Relaxed surfaces of YInO3 (P63cm)

Miller indices refer to the conventional cell with roughly a = 6.3 Å, c = 12.2 Å. A slab's termination, or an adsorbate's site, needn't be the most stable one. Unless it was free, the lattice is the bulk crystal's, which may come from another functional.

A (11-20) slab (24 In, 72 O and 24 Y atoms), relaxed in r2SCAN:
120
Lattice="10.8919 0 0 0 12.2718 0 0 0 27.1717" pbc="T T F"
O 0 1.403 7.721
O 3.742 1.287 7.907
O 7.15 1.287 7.907
O 3.5 5.317 7.854
O 7.392 5.317 7.854
In 3.628 3.306 7.98
In 7.264 3.306 7.98
In 0 3.424 7.978
O 0 5.427 8.008
O 1.822 8.913 8.827
O 9.07 8.913 8.827
Y 5.446 0.086 8.925
Y 1.849 6.562 8.948
Y 9.043 6.562 8.948
O 5.446 10.067 8.868
Y 1.779 0.608 8.963
Y 9.112 0.608 8.963
O 1.81 3.032 9.031
O 9.082 3.032 9.031
O 5.446 3.639 9.035
Y 5.446 6.003 9
In 0 9.435 9.702
In 3.627 9.48 9.716
In 7.265 9.48 9.716
O 0 11.582 9.656
O 3.856 7.329 9.811
O 7.035 7.329 9.811
O 3.389 11.608 9.958
O 7.503 11.608 9.958
O 0 7.282 10.099
O 5.446 1.204 10.827
O 2.001 5.438 10.908
O 8.89 5.438 10.908
O 1.641 1.252 11.091
O 9.251 1.252 11.091
In 5.446 3.304 11.114
In 1.821 3.366 11.106
In 9.071 3.366 11.106
O 5.446 5.394 11.192
O 3.629 9.155 11.897
O 7.263 9.155 11.897
O 0 9.844 11.881
Y 3.613 0.417 12.023
Y 7.279 0.417 12.023
Y 0 6.181 12.023
Y 3.644 6.645 12.011
Y 7.248 6.645 12.011
Y 0 12.247 12.017
O 3.627 2.965 12.108
O 7.265 2.965 12.108
O 0 3.767 12.103
In 1.81 9.46 12.943
In 5.446 9.491 12.944
In 9.082 9.46 12.943
O 5.446 11.566 12.852
O 1.683 7.361 12.97
O 9.209 7.361 12.97
O 5.446 7.4 13.242
O 1.948 11.539 13.153
O 8.944 11.539 13.153
O 0 1.264 13.93
O 3.498 5.403 14.018
O 7.394 5.403 14.018
O 3.763 1.225 14.202
O 7.129 1.225 14.202
In 3.636 3.324 14.229
In 7.256 3.324 14.229
In 0 3.355 14.227
O 0 5.43 14.32
Y 5.446 0.045 15.149
Y 1.833 6.553 15.149
Y 9.059 6.553 15.149
O 1.819 9.101 15.063
O 9.073 9.101 15.063
O 5.446 9.903 15.069
Y 1.802 0.509 15.161
Y 9.09 0.509 15.161
Y 5.446 6.111 15.155
O 1.817 3.019 15.275
O 9.075 3.019 15.275
O 5.446 3.708 15.29
O 0 11.53 15.98
O 3.805 7.388 16.081
O 7.087 7.388 16.081
In 0 9.44 16.058
In 3.625 9.502 16.066
In 7.267 9.502 16.066
O 0 7.34 16.344
O 3.444 11.574 16.264
O 7.447 11.574 16.264
O 5.446 1.146 17.073
O 2.057 5.472 17.213
O 8.835 5.472 17.213
O 1.589 1.193 17.36
O 9.302 1.193 17.36
In 1.819 3.344 17.456
In 5.446 3.299 17.47
In 9.073 3.344 17.456
O 5.446 5.446 17.516
O 3.636 9.168 18.141
O 7.256 9.168 18.141
O 0 9.775 18.137
Y 3.597 0.426 18.224
Y 7.295 0.426 18.224
Y 0 6.222 18.247
Y 3.666 6.744 18.209
Y 7.225 6.744 18.209
Y 0 12.139 18.172
O 3.624 2.777 18.345
O 7.268 2.777 18.345
O 0 3.931 18.304
In 1.818 9.442 19.192
In 9.073 9.442 19.192
In 5.446 9.56 19.194
O 5.446 11.562 19.163
O 1.704 7.423 19.265
O 9.188 7.423 19.265
O 1.946 11.452 19.317
O 8.946 11.452 19.317
O 5.446 7.539 19.45

A (0001) slab (6 In, 18 O and 6 Y atoms), relaxed in r2SCAN with the first 12 atoms held:
30
Lattice="6.2884 0 0 -3.1442 5.4459 0 0 0 25.8152" pbc="T T F"
Y 0 0 10.813
Y 3.144 1.815 11.251
Y 0 3.631 11.251
O 4.364 0 12.029
O 0.962 1.667 12.029
O -2.182 3.779 12.029
O 3.144 1.815 13.786
O 0 3.631 13.786
In 4.192 0 14.13
In 1.048 1.816 14.13
In -2.096 3.63 14.13
O 0 0 14.522
O 3.144 1.815 7.42
O 0 3.631 7.42
O 0 0 7.816
In 2.153 0 7.932
In -1.077 1.865 7.932
In 2.068 3.581 7.932
O 2.223 0 9.999
O -1.111 1.925 9.999
O 2.033 3.521 9.999
O 4.004 0 16.169
O 1.142 1.979 16.169
O -2.002 3.467 16.169
Y 0 0 17.13
Y 3.144 1.815 17.417
Y 0 3.631 17.417
O 2.017 0 18.091
O -1.009 1.747 18.091
O 2.136 3.699 18.091

A (10-13) slab (24 In, 72 O and 24 Y atoms), relaxed in r2SCAN with the first 62 atoms held:
120
Lattice="6.2884 0 0 3.1442 20.4333 0 0 0 30.4964" pbc="T T F"
O 5.326 6.78 11.878
In 7.337 20.316 12.011
O 8.294 13.401 12.132
Y 6.288 4.743 12.435
O 7.508 16.152 12.512
O 0.868 2.583 12.583
In 2.097 9.374 12.556
O 6.288 18.659 12.826
O 6.288 9.61 12.87
O 5.15 12.199 13.034
Y 6.288 14.233 12.98
O 2.182 5.091 13.146
In 4.192 18.865 13.101
Y 3.144 3.028 13.175
O 3.144 7.716 13.371
O 4.107 14.819 13.513
In 5.24 7.922 13.647
O 4.283 1.007 13.767
O 5.069 3.758 14.147
Y 3.144 12.782 14.07
O 2.277 10.623 14.218
In 7.336 17.414 14.191
O 6.288 6.265 14.462
O 3.144 17.649 14.505
Y 6.288 1.84 14.616
In 2.096 6.472 14.736
O 4.283 20.239 14.67
Y 6.288 11.067 14.81
O 7.251 13.13 14.782
O 6.288 15.756 15.007
O 2.182 2.426 15.148
In 4.192 15.962 15.282
O 5.15 9.046 15.403
Y 3.144 0.388 15.706
In 5.241 5.02 15.827
O 4.364 11.798 15.783
O 7.156 18.662 15.854
O 3.144 5.255 16.14
O 3.144 14.304 16.097
O 2.006 7.845 16.305
Y 3.144 9.879 16.251
O 5.326 0.737 16.417
In 7.337 14.511 16.372
Y 3.144 19.107 16.446
O 6.288 3.362 16.642
O 7.251 10.465 16.784
In 2.096 3.568 16.917
O 4.283 17.086 17.038
Y 6.288 8.428 17.341
O 5.069 19.837 17.418
O 5.421 6.268 17.489
In 4.192 13.059 17.462
O 3.144 1.91 17.732
O 6.288 13.295 17.776
O 7.427 15.884 17.94
Y 6.288 17.919 17.886
In 5.24 2.117 18.007
Y 3.144 6.713 18.081
O 4.107 8.776 18.052
O 3.144 11.401 18.277
O 8.47 18.505 18.419
In 7.337 11.607 18.553
In 4.098 5.726 7.649
O 6.156 5.684 8.129
O 3.121 3.869 8.412
In 1.109 4.231 8.839
O 3.586 11.652 8.959
O 3.964 7.093 9.271
Y 3.401 9.376 9.44
O 6.316 2.499 9.48
In 4.829 13.394 9.514
O 2.985 14.319 9.664
In 4.267 2.883 9.834
Y 6.218 7.269 9.967
O 5.404 9.312 10.008
O 6.376 12.097 10.019
In 2.108 12.466 10.281
O 6.881 19.154 10.347
O 1.195 5.37 10.572
O 1.919 8.193 10.731
O 5.471 14.913 10.836
In 1.031 1.345 10.959
Y 6.192 17.281 10.982
O 3.123 1.628 11.067
O 3.163 10.633 11.291
O 4.305 4.237 11.376
Y 3.119 6.254 11.391
In 5.341 10.858 11.441
Y 3.19 15.423 11.634
O 4.15 17.382 11.612
O 3.181 20.231 11.788
O 1.998 4.677 18.643
O 1.183 7.364 18.958
In 2.09 0.691 19.098
O 6.271 9.959 19.193
O 4.132 14.272 19.218
Y 3.169 16.545 19.205
O 6.314 0.935 19.331
O 5.11 3.515 19.526
Y 6.264 5.608 19.56
In 4.294 10.155 19.644
Y 6.439 14.813 19.612
O 5.457 16.818 19.855
O 6.348 19.521 19.868
O 4.127 6.067 20.037
O 7.346 12.84 20.213
In 8.459 19.665 20.209
Y 3.095 4.201 20.655
O 8.294 15.342 20.667
O 2.178 1.894 20.842
Y 2.964 13.342 20.847
O 3.285 18.087 20.886
O 3.825 11.4 21.124
Y 6.187 2.587 21.203
O 0.977 4.505 21.235
In 5.262 18.348 21.312
O 5.274 0.568 21.798
O 4.284 3.115 22.261
Y 3.39 1.102 22.473
O 5.748 19.55 22.813

A (10-12) slab (18 In, 54 O and 18 Y atoms), relaxed in r2SCAN with the first 36 atoms held:
90
Lattice="6.2884 0 0 0 16.4082 0 0 0 27.5723" pbc="T T F"
O 0.962 4.407 11.723
O 2.182 12.611 11.723
O 2.006 1.744 11.776
O 1.138 9.948 11.776
In 4.192 7.085 11.871
In 5.241 15.289 11.871
O 0 7.378 12.131
O 3.144 15.582 12.131
Y 0 2.522 12.675
Y 3.144 10.726 12.675
O 3.144 5.623 13
O 0 13.827 13
In 1.048 5.879 13.229
In 2.096 14.084 13.229
O 5.421 0.436 13.251
O 4.107 3.005 13.303
O 4.012 8.64 13.251
O 5.326 11.209 13.303
Y 3.144 0.989 13.742
Y 0 9.193 13.742
O 0 4.417 14.358
O 3.144 12.622 14.358
O 1.22 1.899 14.549
O 1.925 10.103 14.549
In 4.192 4.675 14.586
In 5.24 12.879 14.586
O 1.138 7.331 14.725
O 2.006 15.535 14.725
Y 0 0.112 15.391
Y 3.144 8.316 15.391
O 4.107 0.792 15.796
O 4.283 6.333 15.849
O 5.326 8.996 15.796
O 5.15 14.537 15.849
In 1.048 3.47 15.944
In 2.097 11.674 15.944
O 0.447 0.41 7.881
O 2.698 8.614 7.881
In 1.659 2.257 8.087
O 6.079 3.144 8.07
In 1.485 10.461 8.087
O 3.354 11.348 8.07
Y 2.852 6.422 8.789
Y 0.292 14.626 8.789
O 3.207 1.14 8.896
O 6.226 9.344 8.896
O 2.251 4.092 9.009
O 0.893 12.296 9.009
In 5.252 1.433 9.057
In 4.181 9.638 9.057
O 0.876 6.566 9.376
O 2.269 14.77 9.376
Y 6.27 4.601 9.775
Y 3.163 12.805 9.775
O 4.277 5.573 10.301
O 5.156 13.777 10.301
O 3.152 8.084 10.358
O 6.281 16.288 10.358
In 2.172 0.123 10.493
In 0.972 8.328 10.493
O 5.134 2.768 10.689
O 4.298 10.972 10.689
Y 3.158 3.713 11.345
Y 6.275 11.917 11.345
O 3.13 3.746 16.107
O 0.015 11.951 16.107
O 6.238 2.073 17.029
Y 0.008 7.195 16.977
O 3.195 10.277 17.029
Y 3.136 15.399 16.977
In 4.117 2.216 17.342
In 5.316 10.42 17.342
O 0.976 4.996 17.437
O 2.168 13.201 17.437
O 2.306 7.616 17.5
O 0.838 15.82 17.5
Y 3.271 5.6 17.683
Y 6.162 13.804 17.683
O 3.007 0.81 18.311
O 0.138 9.014 18.311
O 5.102 6.335 18.608
O 4.33 14.539 18.608
In 1.031 1.146 18.687
O 4.127 3.786 18.665
In 2.113 9.35 18.687
O 5.306 11.99 18.665
Y 6.037 4.419 19.203
Y 3.395 12.623 19.203
O 0.54 2.582 19.936
O 2.604 10.787 19.936

A (21-30) slab (30 In, 90 O and 30 Y atoms), relaxed in r2SCAN with the first 61 atoms held:
150
Lattice="12.2718 0 0 0 16.6376 0 0 0 26.5055" pbc="T T F"
Y 0.458 4.754 11.249
O 2.993 4.754 11.249
Y 6.594 4.754 11.249
O 9.129 4.754 11.249
In 9.473 10.299 11.249
O 5.416 15.675 11.19
In 3.337 15.845 11.249
O 1.236 16.007 11.305
O 11.552 10.163 11.367
O 11.552 6.7 11.758
O 1.236 12.248 11.767
Y 0.02 1.188 11.935
O 3.729 1.188 11.935
Y 6.156 1.188 11.935
O 9.865 1.188 11.935
In 9.473 6.734 11.935
In 3.337 12.28 11.936
O 7.372 6.767 12.104
O 5.416 12.314 12.112
O 5.416 8.851 12.503
O 7.372 3.007 12.565
In 9.473 3.169 12.621
In 3.337 8.715 12.621
Y 0.458 14.261 12.621
O 2.993 14.261 12.621
Y 6.594 14.261 12.621
O 9.129 14.261 12.621
O 11.552 3.34 12.68
O 1.236 8.585 12.734
O 5.416 4.979 13.248
O 7.372 16.371 13.195
In 3.337 5.149 13.307
Y 0.458 10.696 13.307
O 2.993 10.696 13.307
Y 6.594 10.696 13.307
O 9.129 10.696 13.307
In 9.473 16.241 13.308
O 1.236 5.312 13.364
O 11.552 16.105 13.426
O 1.236 1.552 13.825
O 11.552 12.642 13.816
In 3.337 1.585 13.994
Y 0.02 7.13 13.994
O 3.729 7.13 13.994
Y 6.156 7.13 13.994
O 9.865 7.13 13.994
In 9.473 12.676 13.993
O 5.416 1.619 14.171
O 7.372 12.709 14.162
O 7.372 8.949 14.623
O 5.416 14.793 14.561
Y 0.458 3.565 14.68
O 2.993 3.565 14.68
Y 6.594 3.565 14.68
O 9.129 3.565 14.68
In 9.473 9.111 14.68
O 11.552 9.282 14.739
In 3.337 14.657 14.679
O 1.236 14.527 14.792
O 7.372 5.675 15.253
O 5.416 10.921 15.307
O 1.321 0.389 7.697
In 3.368 0.601 7.939
O 5.402 0.535 7.997
O 9.008 2.165 8.473
O 2.867 2.537 8.539
O 5.341 13.624 8.468
O 1.298 13.371 8.587
In 3.321 13.532 8.57
Y 0.547 2.284 8.692
Y 6.719 2.297 8.701
O 7.45 4.356 9.109
In 9.474 4.064 9.24
O 5.313 9.781 9.24
O 1.247 10.059 9.235
O 8.932 15.39 9.197
Y 0.603 15.464 9.239
O 3.027 15.528 9.213
O 11.496 3.991 9.285
In 3.284 9.944 9.275
Y 6.558 15.399 9.271
O 11.615 0.707 9.686
In 9.487 0.647 9.807
O 1.328 6.366 9.788
Y 0.035 11.898 9.934
O 3.677 11.93 9.915
In 3.356 6.388 9.971
Y 6.042 11.893 9.976
O 10.004 11.886 9.953
O 7.32 0.776 10.101
O 5.345 6.467 10.163
O 5.453 2.891 10.439
In 3.365 2.808 10.541
O 7.309 13.642 10.514
In 9.467 13.82 10.468
Y 0.535 8.316 10.643
O 2.951 8.376 10.619
Y 6.598 8.363 10.633
O 11.609 14.093 10.565
O 1.237 2.628 10.73
O 8.982 8.347 10.662
O 7.319 10.501 11.136
O 9.055 0.057 15.338
In 9.491 5.528 15.305
O 2.957 0.01 15.372
O 1.169 11.329 15.409
Y 0.479 16.602 15.419
Y 6.542 16.612 15.432
O 11.563 5.408 15.475
In 3.307 11.142 15.471
O 11.548 1.94 15.841
O 1.13 7.52 15.866
O 9.818 13.043 16
O 3.833 13.091 16.006
Y 6.158 13.056 15.991
Y 12.174 13.07 15.951
In 9.44 1.966 16.075
O 7.324 2.066 16.243
In 3.288 7.593 16.15
O 5.432 7.577 16.29
O 5.434 4.223 16.608
In 9.416 15.048 16.613
O 11.428 15.171 16.647
Y 0.43 9.541 16.66
O 2.793 9.537 16.716
Y 6.682 9.48 16.666
O 9.126 9.476 16.691
O 7.419 14.83 16.663
O 1.155 3.827 16.83
In 3.285 4.122 16.794
O 5.314 0.451 17.318
Y 6.736 5.98 17.35
In 9.426 11.464 17.341
O 7.392 11.567 17.329
In 3.297 0.716 17.378
Y 0.401 5.944 17.362
O 9.143 5.879 17.352
O 2.763 6.015 17.421
O 11.454 11.355 17.437
O 1.275 0.72 17.552
Y 12.191 2.427 17.903
Y 6.022 2.539 17.922
O 11.534 7.9 17.944
In 9.528 7.867 18.018
O 9.913 2.232 18.084
O 3.78 2.615 18.136
O 7.493 7.938 18.22
In 9.443 4.186 18.643
O 7.388 4.167 18.734
O 11.47 4.49 18.739

A (11-23) slab (30 In, 90 O and 30 Y atoms), relaxed in r2SCAN with the first 78 atoms held:
150
Lattice="10.8919 0 0 5.4459 15.4781 0 0 0 30.1071" pbc="T T F"
O 5.446 14.602 12.146
O 5.446 11.453 12.152
O 1.972 1.155 12.271
O 8.92 1.155 12.271
Y 10.892 9.746 12.378
O 9.225 11.296 12.356
O 12.559 11.296 12.356
O 5.446 0.99 12.486
O 3.779 3.343 12.636
O 7.113 3.343 12.636
O 5.446 8.63 12.615
Y 3.631 10.093 12.645
Y 7.261 10.093 12.645
O 10.892 3.186 12.84
O 8.92 8.465 12.829
O 12.864 8.465 12.829
O 9.077 5.322 12.943
O 12.707 5.322 12.943
O 5.446 5.905 13.392
Y 10.892 1.049 13.625
In 5.446 13.014 13.569
In 9.076 13.014 13.568
In 12.708 13.014 13.568
Y 3.631 1.396 13.892
Y 7.261 1.396 13.892
In 3.63 4.955 13.984
In 7.262 4.955 13.984
In 10.892 4.956 13.983
O 7.261 12.103 14.19
O 14.522 12.103 14.19
O 10.892 9.537 14.645
O 10.892 12.686 14.638
O 3.779 9.38 14.849
O 7.113 9.38 14.849
O 8.92 14.717 14.764
O 12.864 14.717 14.764
Y 5.446 7.83 14.871
O 5.446 14.552 14.978
O 1.667 1.426 15.129
O 9.225 1.426 15.129
O 10.892 6.714 15.108
Y 9.077 8.177 15.138
Y 12.707 8.177 15.138
O 5.446 1.27 15.333
O 3.474 6.549 15.322
O 7.418 6.549 15.322
O 3.631 3.406 15.436
O 7.261 3.406 15.436
O 10.892 3.989 15.885
In 7.262 11.098 16.061
In 10.892 11.098 16.062
In 14.522 11.098 16.061
Y 10.892 14.611 16.117
Y 7.261 14.958 16.384
Y 14.522 14.958 16.384
In 1.816 3.039 16.477
In 5.446 3.04 16.476
In 9.076 3.039 16.477
O 9.077 10.186 16.683
O 12.707 10.186 16.683
O 5.446 7.621 17.138
O 5.446 10.77 17.131
O 9.225 7.464 17.342
O 12.559 7.464 17.342
O 7.418 12.801 17.257
O 14.366 12.801 17.257
Y 10.892 5.914 17.364
O 10.892 12.636 17.471
O 5.446 4.798 17.601
Y 3.631 6.261 17.631
Y 7.261 6.261 17.631
O 9.225 14.988 17.622
O 12.559 14.988 17.622
O 1.972 4.633 17.815
O 8.92 4.633 17.815
O 5.446 14.832 17.825
O 1.815 1.489 17.929
O 9.077 1.489 17.929
O 3.38 7.079 7.829
O 7.512 7.079 7.829
O 9.077 9.963 8.439
O 12.707 9.963 8.439
O 5.446 9.831 8.516
In 3.597 8.875 8.775
In 7.295 8.875 8.775
In 10.892 9.2 8.895
Y 3.466 5.418 9.076
Y 7.426 5.418 9.076
O 10.892 13.355 9.792
O 3.543 3.146 9.881
O 7.349 3.146 9.881
Y 5.446 11.601 9.94
O 7.165 13.256 9.895
O 14.618 13.256 9.895
Y 9.051 11.818 10.081
Y 12.733 11.818 10.081
O 5.446 5.22 10.182
O 9.222 5.22 10.235
O 12.562 5.22 10.235
O 7.33 10.42 10.44
O 14.454 10.42 10.44
O 10.892 10.675 10.376
O 3.604 7.316 10.523
O 7.288 7.316 10.523
O 10.892 7.933 10.714
Y 5.446 3.107 10.974
In 7.28 14.856 11.11
In 14.504 14.856 11.11
In 10.892 14.836 11.153
Y 1.992 3.404 11.415
Y 8.9 3.404 11.415
In 9.138 6.926 11.424
In 12.645 6.926 11.424
In 5.446 6.961 11.434
O 9.064 14.172 11.884
O 12.72 14.172 11.884
O 5.446 2.013 18.296
Y 5.446 12.548 18.383
In 9.051 9.129 18.574
In 12.733 9.129 18.574
In 5.446 9.219 18.749
Y 9.236 12.852 18.802
Y 12.547 12.852 18.802
In 3.629 1.156 18.901
In 7.262 1.156 18.901
In 10.892 1.214 18.919
O 3.632 8.23 19.29
O 7.26 8.23 19.29
O 10.892 8.746 19.523
O 10.892 5.615 19.617
Y 5.446 3.914 19.691
O 9.093 10.913 19.662
O 12.691 10.913 19.662
O 3.851 5.409 19.801
O 7.041 5.409 19.801
O 5.446 11.032 19.766
O 10.892 2.845 20.097
Y 1.821 4.374 20.05
Y 9.071 4.374 20.05
O 3.485 2.675 20.206
O 7.407 2.675 20.206
O 10.892 13.098 20.166
Y 10.892 10.645 20.916
In 3.684 7.064 21.094
In 7.208 7.064 21.094
In 10.892 7.249 21.189
O 9.037 6.259 21.488
O 12.747 6.259 21.488
O 5.446 7.423 21.962
O 10.892 9.028 22.2

A (10-12) slab (18 In, 54 O and 18 Y atoms), relaxed in r2SCAN with the first 36 atoms held:
90
Lattice="6.2884 0 0 0 16.4082 0 0 0 27.695" pbc="T T F"
O 4.364 5.514 11.723
O 5.069 13.718 11.723
In 2.096 0.086 11.759
In 1.048 8.29 11.759
O 5.15 2.742 11.899
O 4.283 10.946 11.899
Y 3.144 3.727 12.564
Y 0 11.931 12.564
O 2.006 1.744 13.023
O 0.962 4.407 12.97
O 1.138 9.948 13.023
O 2.182 12.611 12.97
In 4.192 7.085 13.117
In 5.241 15.289 13.117
O 0 7.378 13.378
O 3.144 15.582 13.378
Y 0 2.522 13.922
Y 3.144 10.726 13.922
O 3.144 5.623 14.247
O 0 13.827 14.247
O 5.421 0.436 14.497
O 4.107 3.005 14.549
In 1.048 5.879 14.475
O 4.012 8.64 14.497
O 5.326 11.209 14.549
In 2.096 14.084 14.475
Y 3.144 0.989 14.989
Y 0 9.193 14.989
O 0 4.417 15.604
O 3.144 12.622 15.604
O 1.22 1.899 15.796
In 4.192 4.675 15.832
O 1.925 10.103 15.796
In 5.24 12.879 15.832
O 1.138 7.331 15.972
O 2.006 15.535 15.972
O 2.587 1.065 7.625
O 0.557 9.269 7.625
Y 6.049 7.516 8.631
Y 3.384 15.72 8.631
In 2.137 2.42 9.015
O 5.174 5.508 9.021
O 4.01 7.984 8.992
In 1.007 10.624 9.015
O 4.258 13.713 9.021
O 5.422 16.188 8.992
O 0.162 2.76 9.417
O 2.982 10.964 9.417
Y 3.268 6.142 9.948
Y 6.164 14.346 9.948
O 3.224 1.029 10.301
O 2.398 4.054 10.296
O 1.039 6.663 10.326
O 6.209 9.233 10.301
O 0.747 12.258 10.296
O 2.105 14.867 10.326
In 5.338 1.337 10.368
In 4.095 9.541 10.368
Y 0.006 4.577 10.725
Y 3.138 12.781 10.725
O 3.127 8.049 11.626
O 0.017 16.253 11.626
Y 6.233 0.123 16.594
Y 3.199 8.327 16.594
O 4.152 0.822 17.062
O 5.28 9.027 17.062
In 1.013 3.469 17.176
O 4.331 6.289 17.233
In 2.131 11.674 17.176
O 5.102 14.493 17.233
O 3.123 3.688 17.342
O 0.022 11.892 17.342
Y 0.08 7.122 17.901
Y 3.064 15.326 17.901
O 0.904 5.138 18.419
O 2.24 13.342 18.419
O 0.031 2.067 18.461
O 3.113 10.271 18.461
In 4.175 2.24 18.702
O 2.32 7.542 18.702
In 5.258 10.445 18.702
O 0.824 15.746 18.702
Y 3.009 5.372 18.892
Y 0.135 13.576 18.892
O 3.205 0.567 19.6
O 6.228 8.771 19.6
In 1.243 1.032 19.783
In 1.901 9.236 19.783
O 3.737 3.732 20.005
O 5.695 11.936 20.005

A (20-23) slab (30 In, 90 O and 30 Y atoms), relaxed in r2SCAN with the first 62 atoms held:
150
Lattice="6.2884 0 0 3.1442 29.484 0 0 0 28.1873" pbc="T T F"
Y 6.288 1.466 11.876
O 5.069 24.478 11.929
In 1.048 4.868 11.96
O 2.277 14.724 11.978
O 3.144 11.701 12.147
O 4.107 2.196 12.183
O 3.144 5.194 12.177
Y 6.288 8.585 12.254
In 5.24 11.987 12.338
Y 6.288 15.34 12.389
O 3.144 18.821 12.525
O 4.283 21.757 12.486
O 8.294 29.05 12.604
In 7.337 19.107 12.715
O 2.182 9.151 12.808
Y 6.288 22.824 13.009
O 0.868 6.598 13.112
O 4.364 16.352 13.063
In 5.241 26.226 13.093
O 6.288 3.576 13.28
O 8.47 23.554 13.317
O 3.144 26.553 13.311
Y 3.144 0.46 13.387
In 4.192 3.862 13.471
Y 3.144 7.215 13.522
O 5.15 13.631 13.62
O 6.288 10.695 13.658
O 7.427 20.924 13.737
In 2.096 10.982 13.848
O 0.962 1.025 13.942
Y 3.144 14.699 14.143
O 5.069 8.227 14.196
In 4.192 18.101 14.226
O 5.421 27.957 14.245
O 6.288 18.427 14.444
O 6.288 24.934 14.414
O 7.251 15.429 14.45
Y 3.144 21.818 14.52
In 8.384 25.22 14.605
Y 3.144 28.573 14.655
O 3.144 2.57 14.791
O 4.283 5.506 14.753
O 2.006 12.799 14.871
In 1.048 2.856 14.982
O 5.326 22.384 15.075
O 4.364 0.102 15.329
Y 6.288 6.573 15.276
In 5.241 9.975 15.36
O 4.012 19.832 15.379
O 3.144 16.809 15.547
O 2.182 7.303 15.583
O 3.144 10.302 15.577
Y 6.288 13.693 15.654
In 7.337 17.095 15.738
Y 6.288 20.448 15.789
O 3.144 23.928 15.925
O 8.294 26.864 15.886
O 1.138 4.673 16.004
In 5.24 24.215 16.115
O 4.107 14.258 16.208
Y 6.288 27.932 16.409
O 8.213 21.46 16.463
O 0.713 5.284 7.797
O 5.64 12.404 8.251
O 6.948 19.571 8.49
O 2.96 0.487 8.754
In 7.96 29.053 8.894
Y 6.139 3.76 8.988
In 1.2 6.841 8.951
O 6.746 27.225 8.973
Y 6.419 10.711 9.216
O 3.156 7.414 9.262
In 5.121 14.003 9.293
O 4.085 4.097 9.49
O 3.139 14.48 9.529
O 5.431 1.463 9.623
O 2.095 11.18 9.724
Y 6.164 17.992 9.718
In 7.353 21.117 9.657
O 3.226 28.024 9.832
O 7.126 8.621 9.99
O 4.097 18.322 10.023
O 3.058 21.546 10.042
In 5.255 28.42 9.951
Y 3.18 2.201 10.198
O 5.444 15.841 10.217
Y 6.536 25.172 10.172
O 6.257 5.669 10.374
In 4.153 6.005 10.398
O 7.023 22.982 10.591
O 1.178 3.145 10.678
Y 3.086 9.398 10.737
In 2.192 13.046 10.702
O 8.528 25.334 10.726
O 5.216 10.319 10.98
O 6.323 13.225 11.025
Y 3.256 16.49 11.033
O 6.239 19.927 11.137
In 4.1 20.109 11.133
Y 3.12 23.377 11.349
O 2.005 0.445 11.401
O 7.341 17.303 11.53
O 6.277 27.009 11.484
In 8.466 27.259 11.54
O 4.335 7.7 11.652
In 4.218 1.856 16.485
O 6.313 2.096 16.646
O 5.281 11.73 16.558
O 4.141 28.586 16.643
O 6.363 9.006 16.839
In 2.225 8.959 16.933
Y 3.055 12.479 16.94
Y 3.159 5.674 16.974
O 7.498 18.761 17.038
O 6.233 16.083 17.202
O 5.125 25.979 17.299
In 4.052 15.987 17.387
O 5.494 6.185 17.472
Y 3.202 19.857 17.48
In 8.461 23.14 17.7
O 6.337 23.425 17.69
O 3.145 0.562 17.764
O 4.162 3.562 17.751
O 7.161 13.293 17.763
Y 6.453 4.162 17.925
Y 3.057 26.928 17.86
In 1.016 0.708 18.035
O 2.179 10.764 18.045
O 3.285 7.655 18.08
O 5.505 20.388 18.113
O 4.09 17.915 18.167
Y 6.441 11.134 18.372
In 5.257 8.003 18.476
O 3.146 14.622 18.633
O 8.524 25.007 18.615
O 7.077 27.462 18.649
O 1.997 4.991 18.736
Y 6.135 18.18 18.684
In 7.462 15.072 18.833
O 3.219 21.737 18.811
O 1.033 2.447 19.132
In 5.21 22.194 19.144
Y 6.433 25.3 19.068
O 3.133 28.787 19.165
In 7.443 29.33 19.511
Y 2.943 3.17 19.564
O 5.688 9.58 19.579
O 6.873 16.637 19.904
O 5.659 23.742 20.308
O 3.865 1.482 20.506
